Relaxed surfaces of BeSnAs2 (Pna21)

Miller indices refer to the conventional cell with roughly a = 6.9 Å, b = 7.9 Å, c = 6.5 Å. A slab's termination, or an adsorbate's site, needn't be the most stable one. Unless it was free, the lattice is the bulk crystal's, which may come from another functional.

A (010) slab (16 As, 8 Be and 8 Sn atoms), relaxed in r2SCAN:
32
Lattice="6.5495 0 0 0 6.8686 0 0 0 28.5116" pbc="T T F"
As 2.617 4.109 7.095
As 5.539 6.577 7.289
Sn 0.147 4.404 7.752
Be 3.489 6.029 7.809
As 2.248 0.443 9.107
Be 6.503 0.486 9.233
Sn 3.254 2.849 9.29
As 5.863 2.669 9.505
As 5.872 6.146 11.071
Be 6.526 3.971 11.298
Sn 3.255 6.267 11.304
As 2.253 3.859 11.496
As 5.527 2.98 13.065
Sn 6.532 0.572 13.255
Be 3.252 2.87 13.271
As 2.599 0.708 13.475
As 2.599 4.142 15.037
Be 3.252 6.304 15.241
Sn 6.532 4.006 15.256
As 5.527 6.414 15.446
As 2.253 0.425 17.016
Be 6.526 0.537 17.214
Sn 3.255 2.832 17.208
As 5.872 2.712 17.44
As 5.863 6.103 19.007
Sn 3.254 6.284 19.222
Be 6.503 3.92 19.279
As 2.248 3.878 19.404
Be 3.489 2.594 20.703
Sn 0.147 0.97 20.759
As 5.539 3.143 21.222
As 2.617 0.675 21.416

A (010) slab (16 As, 8 Be and 8 Sn atoms), relaxed in r2SCAN:
32
Lattice="6.5495 0 0 0 6.8686 0 0 0 28.4994" pbc="T T F"
As 5.505 3.032 7.091
As 2.682 0.564 7.305
Sn 0.24 0.906 7.743
Be 3.439 2.567 7.793
As 2.596 4.168 9.087
Be 3.215 6.355 9.229
Sn 6.524 4.026 9.303
As 5.487 6.414 9.517
As 2.253 0.434 11.067
Be 6.524 0.56 11.304
Sn 3.248 2.846 11.277
As 5.867 2.725 11.496
As 5.871 6.152 13.059
Be 6.52 3.989 13.263
Sn 3.25 6.28 13.26
As 2.246 3.874 13.462
As 5.521 2.995 15.037
Sn 6.525 0.588 15.239
Be 3.246 2.879 15.237
As 2.596 0.717 15.44
As 2.592 4.144 17.003
Sn 6.523 4.023 17.222
Be 3.249 6.309 17.196
As 5.527 6.435 17.432
As 2.212 0.454 18.983
Sn 3.25 2.843 19.197
Be 6.49 0.514 19.27
As 5.871 2.701 19.413
Be 0.165 4.302 20.706
Sn 3.515 5.962 20.756
As 5.957 6.305 21.194
As 2.23 3.837 21.409

A (100) slab (16 As, 8 Be and 8 Sn atoms), relaxed in r2SCAN:
32
Lattice="6.5495 0 0 0 7.8966 0 0 0 26.0116" pbc="T T F"
As 5.62 0.766 7.101
As 5.947 5.111 7.086
Sn 3.517 4.955 7.697
Be 3.585 0.934 7.788
As 2.206 7.125 8.244
Sn 6.435 2.843 8.355
Be 6.41 6.988 8.368
As 2.542 2.738 8.583
As 5.875 6.725 10.573
Sn 3.256 6.932 10.711
Be 3.266 2.979 10.761
As 5.533 3.168 10.823
As 2.237 4.746 11.721
Be 6.513 4.94 11.824
Sn 6.506 1.003 11.883
As 2.579 1.211 12.01
As 5.853 5.159 14.001
Sn 3.231 4.952 14.129
Be 3.238 0.992 14.188
As 5.512 0.798 14.291
As 2.258 7.116 15.188
Sn 6.53 2.984 15.3
Be 6.541 6.928 15.251
As 2.6 2.777 15.439
As 5.816 6.687 17.429
Be 3.135 3.039 17.644
Sn 3.161 6.792 17.657
As 5.481 3.177 17.767
Be 0.31 4.883 18.224
Sn 0.242 1.006 18.315
As 2.673 1.163 18.925
As 2.345 4.714 18.911

A (110) slab (16 As, 8 Be and 8 Sn atoms), relaxed in r2SCAN with the first 14 atoms held:
32
Lattice="6.5495 0 0 0 10.4659 0 0 0 24.0288" pbc="T T F"
As 5.9 5.392 10.205
Sn 3.284 5.634 10.154
Sn 0.009 1.181 11.05
As 2.625 1.097 11.283
Be 3.276 9.397 11.482
As 5.552 9.323 11.706
Be 0.001 4.895 12.322
As 2.277 4.662 12.364
As 5.552 2.903 12.739
Be 3.276 2.671 12.781
As 2.277 8.708 13.397
Be 0.001 8.634 13.621
As 5.9 6.468 13.821
Sn 3.284 6.384 14.053
As 2.266 0.144 7.126
As 5.597 8.67 7.373
Be 0.137 0.085 7.682
Be 3.542 9.085 7.986
As 2.335 4.26 8.152
As 5.86 1.933 8.63
Sn 3.194 1.876 8.785
Be 0.296 3.905 8.874
Sn 6.502 7.923 9.639
As 2.591 8.124 9.79
As 2.602 2.132 14.924
Sn 6.513 1.869 14.956
Sn 3.459 10.152 15.222
As 6.011 9.827 15.516
Sn 0.236 5.272 15.925
Be 3.533 3.665 16.197
As 2.687 5.699 16.533
As 5.571 3.304 17.007

A (120) slab (24 As, 12 Be and 12 Sn atoms), relaxed in r2SCAN:
48
Lattice="6.5495 0 0 0 15.8451 0 0 0 22.7502" pbc="T T F"
As 2.295 15.806 6.984
As 2.655 4.179 7.196
As 2.306 11.623 7.24
As 2.701 7.925 7.442
Sn 0.263 8.014 7.832
Be 0.255 11.871 7.85
Be 0.273 15.772 7.83
Sn 0.227 3.987 7.868
As 5.829 13.837 8.251
Be 3.136 9.938 8.449
As 5.46 10.156 8.359
Sn 3.157 13.754 8.374
Sn 3.161 1.908 8.452
Be 3.129 5.988 8.518
As 5.805 1.736 8.64
As 5.436 5.992 8.76
As 2.222 5.933 10.593
As 2.571 10.156 10.676
Be 6.51 2.001 10.85
Sn 6.499 9.922 10.817
Sn 6.525 13.914 10.8
As 2.233 1.778 10.914
Be 6.495 5.915 10.861
As 2.591 13.913 10.975
As 5.508 0.241 11.836
As 5.866 3.951 11.775
Be 3.235 0.018 11.901
Sn 3.224 7.943 11.934
Be 3.22 11.95 11.889
Sn 3.25 3.951 11.95
As 5.845 7.708 12.074
As 5.497 11.931 12.158
As 2.162 11.872 13.99
As 2.531 0.284 14.11
Be 6.403 11.877 14.232
Sn 6.435 0.112 14.299
Be 6.411 7.927 14.301
Sn 6.432 4.111 14.376
As 2.186 7.709 14.392
As 2.554 4.027 14.499
Be 3.548 2.093 14.92
Be 3.53 5.994 14.9
Sn 3.538 9.85 14.918
Sn 3.501 13.878 14.882
As 5.975 9.94 15.308
As 5.581 6.242 15.51
As 5.93 13.685 15.554
As 5.57 2.058 15.766

A (210) slab (32 As, 16 Be and 16 Sn atoms), relaxed in r2SCAN with the first 23 atoms held:
64
Lattice="6.5495 0 0 0 17.2222 0 0 0 26.6129" pbc="T T F"
Sn 3.284 17 11.108
As 2.277 2.192 11.182
Be 0.001 2.054 11.374
Be 3.276 6.6 11.927
As 5.552 6.834 11.957
As 2.277 8.625 12.129
Be 0.001 8.859 12.159
Be 3.276 13.405 12.713
As 5.552 13.268 12.904
Sn 0.009 15.681 12.978
As 2.625 15.531 13.174
As 5.9 2.73 13.439
Sn 3.284 2.976 13.463
Sn 0.009 5.243 13.773
As 2.625 5.488 13.797
As 5.9 9.909 14.062
Sn 3.284 9.759 14.258
As 2.277 12.172 14.331
Be 0.001 12.035 14.523
Be 3.276 16.581 15.076
As 5.552 16.815 15.107
As 2.277 1.384 15.278
Be 0.001 1.618 15.309
As 5.93 17.099 7.012
As 2.669 2.809 7.356
Sn 3.511 0.408 7.632
Sn 0.125 2.304 7.599
As 5.915 7.129 7.682
As 2.252 9.496 7.936
Sn 3.447 7.281 8.359
As 5.638 13.975 8.483
Be 0.201 8.978 8.624
As 2.226 15.814 8.946
Be 6.457 16.011 9.026
Be 3.596 14.073 9.187
Be 3.266 3.359 9.523
As 5.535 3.299 9.732
Sn 6.529 5.722 9.817
As 2.592 5.484 10.008
As 5.89 10.065 10.317
Sn 3.265 10.222 10.297
Sn 6.498 12.638 10.515
As 2.599 12.732 10.647
As 5.902 17.15 10.902
Be 3.233 6.105 15.941
As 5.538 6.046 16.044
Sn 6.513 8.494 16.23
As 2.6 8.271 16.303
As 5.863 12.697 16.581
Sn 3.224 12.817 16.727
Sn 6.534 15.199 16.938
As 2.608 15.384 16.883
As 5.833 2.711 17.194
Be 0.314 4.681 17.18
Sn 3.185 2.685 17.412
As 2.358 5.079 17.73
Be 3.374 9.72 17.804
Be 0.224 11.258 18.018
As 5.51 9.529 18.355
Be 3.493 16.506 18.552
As 2.311 11.433 18.669
Sn 0.227 0.933 18.796
As 5.532 15.975 19.272
As 2.667 1.12 19.489

A (320) slab (48 As, 24 Be and 24 Sn atoms), relaxed in r2SCAN with the first 48 atoms held:
96
Lattice="6.5495 0 0 0 27.3847 0 0 0 28.3884" pbc="T T F"
As 5.552 24.461 11.337
As 2.625 26.741 11.345
As 5.9 21.257 12.873
As 2.277 23.537 12.881
Be 3.276 0.617 13.114
As 5.552 0.853 13.117
As 2.277 2.652 13.082
Be 0.001 2.888 13.085
Be 3.276 7.468 13.112
Sn 0.009 9.759 13.114
As 5.9 14.054 13.08
Sn 3.284 14.301 13.076
Sn 0.009 16.589 13.123
As 2.625 16.836 13.119
Sn 3.284 21.131 13.085
Be 0.001 23.422 13.087
As 5.552 7.353 13.318
As 2.625 9.633 13.326
As 5.9 4.149 14.854
As 2.277 6.429 14.862
Sn 3.284 4.023 15.066
Be 0.001 6.315 15.068
Be 3.276 10.894 15.095
As 5.552 11.13 15.098
As 2.277 12.929 15.062
Be 0.001 13.165 15.066
Be 3.276 17.744 15.092
Sn 0.009 20.036 15.094
As 5.9 24.331 15.061
Sn 3.284 24.578 15.057
Sn 0.009 26.866 15.104
As 2.625 27.112 15.1
As 5.552 17.63 15.299
As 2.625 19.909 15.306
As 5.9 14.426 16.835
As 2.277 16.706 16.842
As 5.9 7.223 17.041
Sn 3.284 7.47 17.037
Sn 3.284 14.3 17.047
Be 0.001 16.591 17.049
As 2.277 23.206 17.043
Be 0.001 23.442 17.046
Be 3.276 0.636 17.073
Sn 0.009 2.928 17.075
Sn 0.009 9.758 17.084
As 2.625 10.005 17.08
Be 3.276 21.171 17.075
As 5.552 21.407 17.079
As 5.634 24.652 6.968
As 2.26 26.593 7.073
Be 3.561 24.946 7.59
Be 0.128 26.46 7.639
As 2.296 3.03 8.804
As 5.855 0.699 8.926
As 5.581 7.556 8.95
Sn 3.187 0.582 9.042
As 2.26 9.504 9.054
As 5.974 20.836 9.099
Sn 6.472 23.441 9.058
As 2.572 23.684 9.147
Sn 3.547 21.328 9.531
Be 0.272 2.599 9.551
Be 3.512 7.835 9.633
Be 0.122 9.345 9.596
As 2.342 13.342 10.845
As 5.859 10.974 10.884
Sn 3.252 3.962 11.024
Sn 6.509 6.396 11.03
Sn 3.191 10.872 11.026
As 5.698 17.757 10.974
As 5.879 3.83 11.144
As 2.249 19.695 11.086
Be 6.461 19.864 11.142
Be 3.287 24.587 11.142
Sn 0.013 26.851 11.147
As 2.598 6.501 11.21
Be 0.3 12.861 11.484
Be 3.643 18.015 11.535
As 5.527 0.536 17.32
As 2.615 2.854 17.3
Be 3.531 11.255 18.64
Be 0.345 26.703 18.568
Sn 0.235 12.867 18.693
As 5.838 24.755 18.791
Sn 3.482 17.822 18.859
Sn 3.18 24.778 18.991
As 2.388 27.205 19.02
As 6.01 17.422 19.129
Sn 6.498 19.998 19.083
As 2.587 20.256 19.067
As 5.566 10.74 19.376
As 2.688 13.192 19.365
Be 3.534 21.554 20.576
Sn 0.245 23.191 20.583
As 5.566 21.067 21.328
As 2.68 23.477 21.259

A (110) slab (32 As, 16 Be and 16 Sn atoms), relaxed in r2SCAN:
64
Lattice="6.5495 0 0 0 20.9317 0 0 0 25.1033" pbc="T T F"
As 2.239 0.14 7.061
As 5.564 19.147 7.293
Be 0.13 0.079 7.619
Be 3.509 19.512 7.903
As 2.284 4.207 8.037
As 2.218 14.717 8.114
As 5.828 1.907 8.611
As 5.893 12.347 8.596
Sn 3.171 1.827 8.741
Be 0.271 3.86 8.835
Be 0.174 14.4 8.941
Sn 3.431 12.765 9.183
Sn 6.473 18.438 9.566
As 2.664 8.124 9.654
As 2.558 18.617 9.701
Sn 3.158 5.558 10.051
Sn 0.181 7.733 10.067
As 5.802 5.332 10.174
As 5.856 15.94 10.225
Sn 3.232 16.126 10.16
Sn 6.522 1.134 11.043
Sn 6.498 11.7 11.065
As 2.591 1.103 11.231
As 2.561 11.538 11.3
Be 3.22 9.368 11.466
Be 3.238 19.864 11.502
As 5.495 9.342 11.681
As 5.518 19.741 11.669
As 2.234 4.629 12.333
Be 6.521 4.866 12.325
Be 6.499 15.407 12.344
As 2.225 15.139 12.394
As 5.5 2.892 12.709
Be 3.225 2.624 12.759
Be 3.246 13.165 12.779
As 5.509 13.402 12.77
As 2.22 8.689 13.422
As 2.243 19.221 13.434
Be 6.494 8.663 13.638
Be 6.513 19.099 13.602
As 5.836 6.493 13.803
As 5.865 16.928 13.872
Sn 3.224 6.331 14.039
Sn 3.247 16.897 14.06
Sn 6.506 1.905 14.943
As 2.581 2.091 14.878
As 2.527 12.699 14.929
Sn 3.456 10.298 15.036
Sn 6.433 12.473 15.052
As 5.939 9.907 15.449
As 5.833 20.346 15.402
Sn 3.198 20.525 15.538
Sn 0.156 5.266 15.92
Be 3.449 3.631 16.162
Be 3.546 14.171 16.268
Sn 6.446 16.204 16.362
As 2.618 5.684 16.508
As 2.553 16.124 16.492
As 5.492 3.314 16.989
As 5.559 13.824 17.066
Be 0.234 19.451 17.2
Be 3.405 17.952 17.485
As 2.289 19.816 17.811
As 5.514 17.891 18.042
